Relaxed crystal structures

MnMoBr6 (R-3), relaxed in r2SCAN+U+rVV10:
{"group": "R-3", "cell": {"a": 6.472, "c": 17.624}, "sites": [["Mo", "3a", 0, 0, 0], ["Mn", "3b", 0, 0, 0.5], ["Br", "18f", -0.0095, 0.3257, 0.0826]]}

MnTiBr5 (C2/m), relaxed in r2SCAN+U+rVV10:
{"group": "C2/m", "cell": {"a": 6.543, "b": 19.272, "c": 6.62, "beta": 108.72}, "sites": [["Ti", "4g", 0, 0.1948, 0], ["Mn", "4g", 0, 0.4125, 0], ["Br", "4i", 0.7408, 0, 0.2587], ["Br", "8j", 0.7417, 0.2017, 0.2336], ["Br", "8j", 0.7439, 0.3906, 0.2433]]}

MnTiBr5 (C2221), relaxed in r2SCAN+U+rVV10:
{"group": "C222_1", "cell": {"a": 6.612, "b": 18.804, "c": 6.153}, "sites": [["Ti", "4b", 0, 0.406, 0.25], ["Mn", "4b", 0, 0.8008, 0.25], ["Br", "4a", 0.3328, 0, 0], ["Br", "8c", 0.3306, 0.8042, 0.0019], ["Br", "8c", 0.3135, 0.3986, 0.015]]}

MnRuBr5 (C2/m), relaxed in r2SCAN+U+rVV10:
{"group": "C2/m", "cell": {"a": 6.558, "b": 18.722, "c": 6.48, "beta": 108.87}, "sites": [["Mn", "4g", 0, 0.1941, 0], ["Ru", "4g", 0, 0.4024, 0], ["Br", "4i", 0.7176, 0, 0.2258], ["Br", "8j", 0.7329, 0.1947, 0.241], ["Br", "8j", 0.7654, 0.3992, 0.2379]]}

MnRuBr5 (C2/m), relaxed in r2SCAN+U+rVV10:
{"group": "C2/m", "cell": {"a": 6.532, "b": 18.804, "c": 6.103, "beta": 89.77}, "sites": [["Mn", "4g", 0, 0.1932, 0], ["Ru", "4g", 0, 0.4021, 0], ["Br", "4i", 0.6469, 0, 0.2246], ["Br", "8j", 0.654, 0.1956, 0.2393], ["Br", "8j", 0.6864, 0.4008, 0.2401]]}

MnRuBr5 (C2), relaxed in r2SCAN+U+rVV10:
{"group": "C2", "cell": {"a": 21.492, "b": 6.304, "c": 5.79, "beta": 89.94}, "sites": [["Ru", "4c", -0.0002, 0, 0.2282], ["Mn", "4c", 0.2393, 0.0016, 0.2492], ["Br", "2a", 0, 0.3291, 0], ["Br", "2b", 0, 0.6889, 0.5], ["Br", "4c", 0.4167, 0.328, -0.0008], ["Br", "4c", 0.4214, 0.6634, 0.5011], ["Br", "4c", 0.1875, 0.2881, 0.0067], ["Br", "4c", 0.188, 0.715, 0.4937]]}

Mn2RuBr7 (C2/m), relaxed in r2SCAN+U+rVV10:
{"group": "C2/m", "cell": {"a": 6.543, "b": 26.828, "c": 6.525, "beta": 108.82}, "sites": [["Ru", "4g", 0, 0.1428, 0], ["Mn", "4g", 0, 0.2894, 0], ["Mn", "4g", 0, 0.4366, 0], ["Br", "4i", 0.7291, 0, 0.2717], ["Br", "8j", 0.761, 0.143, 0.2385], ["Br", "8j", 0.7325, 0.2876, 0.238], ["Br", "8j", 0.7353, 0.4196, 0.2324]]}

MnTiBr5 (P2/c), relaxed in r2SCAN+U+rVV10:
{"group": "P2/c", "cell": {"a": 6.607, "b": 18.982, "c": 6.608, "beta": 109.09}, "sites": [["Ti", "2e", 0, 0.0476, 0.25], ["Ti", "2e", 0, 0.2427, 0.25], ["Mn", "2e", 0, 0.6553, 0.25], ["Mn", "2e", 0, 0.4494, 0.25], ["Br", "4g", 0.2379, 0.0446, 0.0014], ["Br", "4g", 0.2432, 0.1464, 0.4797], ["Br", "4g", 0.2346, 0.2492, 0.0129], ["Br", "4g", 0.2438, 0.3451, 0.4932], ["Br", "4g", 0.2426, 0.4493, 0.9944]]}
